Relaxed structures: AgMnO2

Films of AgMnO2 were cut with (010) or (100) faces. Each has the bulk's composition, and bare surfaces. The in-plane lattice was held at the bulk's, and all atoms relaxed.

AgMnO2 (C2/m), spin-polarized, not the ground state, relaxed in HSE06:
{"group": "C2/m", "cell": {"a": 5.673, "b": 2.898, "c": 6.342, "beta": 102.66}, "sites": [["Ag", "2a", 0, 0, 0], ["Mn", "2d", 0, 0.5, 0.5], ["O", "4i", 0.0936, 0, 0.3365]]}

AgMnO2 (C2/m), spin-polarized, not the ground state, relaxed in PBEsol:
{"group": "C2/m", "cell": {"a": 5.477, "b": 2.88, "c": 6.327, "beta": 102.15}, "sites": [["Ag", "2a", 0, 0, 0], ["Mn", "2d", 0, 0.5, 0.5], ["O", "4i", 0.1025, 0, 0.3363]]}

The (010) surface of AgMnO2 (C2/m), 8.6 Å film, spin-polarized, not the ground state, relaxed in HSE06:
24
Lattice="6.3422 -0.0508 0 -1.1999 5.5451 0 0 0 20.1991" pbc="T T F"
O 3.71 1.775 6.513
Ag -0.6 2.773 6.458
O 1.432 3.719 6.513
Mn 3.171 -0.025 6.686
Mn 2.571 2.747 7.792
Ag 0 0 7.983
O 1.953 0.553 8.049
O 3.19 4.941 8.049
O 3.706 2.204 9.297
Ag -0.6 2.773 9.324
O 1.436 3.29 9.297
Mn 3.171 -0.025 9.478
Mn 2.571 2.747 10.721
Ag 0 0 10.875
O 2.036 0.518 10.902
O 3.106 4.977 10.902
O 3.79 2.169 12.15
Ag -0.6 2.773 12.217
O 1.353 3.325 12.15
Mn 3.171 -0.025 12.407
Mn 2.571 2.747 13.514
Ag 0 0 13.741
O 2.032 0.946 13.686
O 3.11 4.548 13.686

The (010) surface of AgMnO2 (C2/m), 8.6 Å film, spin-polarized, not the ground state, relaxed in PBEsol:
24
Lattice="6.3269 -0.0001 0 -1.153 5.354 0 0 0 20.1991" pbc="T T F"
O 3.755 1.806 6.538
O 1.419 3.548 6.538
Mn 3.163 0 6.647
Ag -0.576 2.677 6.604
Mn 2.587 2.677 7.795
Ag 0 0 8.018
O 1.95 0.587 8.05
O 3.224 4.767 8.05
O 3.714 2.07 9.331
O 1.46 3.284 9.331
Mn 3.163 0 9.448
Ag -0.576 2.677 9.371
Ag 0 0 10.828
Mn 2.587 2.677 10.751
O 2.036 0.607 10.868
O 3.138 4.747 10.868
O 3.8 2.09 12.149
O 1.374 3.264 12.149
Ag -0.576 2.677 12.181
Mn 3.163 0 12.404
Ag 0 0 13.595
Mn 2.587 2.677 13.552
O 1.996 0.871 13.661
O 3.178 4.483 13.661

The (010) surface of AgMnO2 (C2/m), 8.6 Å film, spin-polarized, not the ground state, relaxed in r2SCAN:
24
Lattice="6.3432 0.0177 0 -1.1409 5.4551 0 0 0 20.1991" pbc="T T F"
O 3.755 1.802 6.517
O 1.448 3.671 6.517
Ag -0.57 2.728 6.56
Mn 3.172 0.009 6.665
Mn 2.601 2.736 7.791
Ag 0 0 7.989
O 1.953 0.601 8.032
O 3.25 4.872 8.032
O 3.742 2.177 9.31
O 1.46 3.296 9.31
Ag -0.57 2.728 9.36
Mn 3.172 0.009 9.463
Mn 2.601 2.736 10.736
Ag 0 0 10.84
O 2.031 0.569 10.89
O 3.172 4.904 10.89
O 3.82 2.145 12.167
Ag -0.57 2.728 12.21
O 1.382 3.328 12.167
Mn 3.172 0.009 12.408
Mn 2.601 2.736 13.535
Ag 0 0 13.639
O 2.018 0.943 13.683
O 3.184 4.53 13.683

The (100) surface of AgMnO2 (C2/m), 10.7 Å film, spin-polarized, not the ground state, relaxed in HSE06:
16
Lattice="2.898 0 0 0 6.3424 0 0 0 22.1281" pbc="T T F"
O 1.449 3.894 6.475
Ag 1.449 5.906 6.908
Mn 0 2.801 6.984
O 1.449 1.588 7.365
O 0 3.189 9.176
Mn 1.449 2.032 9.681
Ag 0 5.213 9.675
O 0 0.886 10.198
O 1.449 2.567 11.931
Mn 0 1.421 12.447
Ag 1.449 4.582 12.453
O 1.449 0.264 12.952
O 0 1.865 14.763
Mn 1.449 0.652 15.144
Ag 0 3.889 15.22
O 0 5.902 15.653

The (100) surface of AgMnO2 (C2/m), 10.7 Å film, spin-polarized, not the ground state, relaxed in PBEsol:
16
Lattice="2.8797 0 0 0 6.3269 0 0 0 22.1281" pbc="T T F"
O 1.44 3.815 6.559
Mn 0 2.718 7.063
Ag 1.44 5.787 7.131
O 1.44 1.499 7.468
O 0 3.153 9.193
Mn 1.44 1.989 9.708
Ag 0 5.161 9.737
O 0 0.846 10.252
O 1.44 2.598 11.876
Mn 0 1.456 12.421
Ag 1.44 4.61 12.391
O 1.44 0.291 12.936
O 0 1.945 14.66
Ag 0 3.984 14.997
Mn 1.44 0.726 15.065
O 0 5.957 15.569

The (100) surface of AgMnO2 (C2/m), 10.7 Å film, spin-polarized, not the ground state, relaxed in r2SCAN:
16
Lattice="2.8963 0 0 0 6.3432 0 0 0 22.1281" pbc="T T F"
O 1.448 3.809 6.501
Mn 0 2.714 7.018
Ag 1.448 5.802 7.044
O 1.448 1.499 7.438
O 0 3.159 9.168
Mn 1.448 1.998 9.695
Ag 0 5.178 9.711
O 0 0.853 10.242
O 1.448 2.6 11.886
Mn 0 1.455 12.433
Ag 1.448 4.619 12.417
O 1.448 0.295 12.961
O 0 1.954 14.69
Mn 1.448 0.74 15.11
Ag 0 3.995 15.084
O 0 5.987 15.627
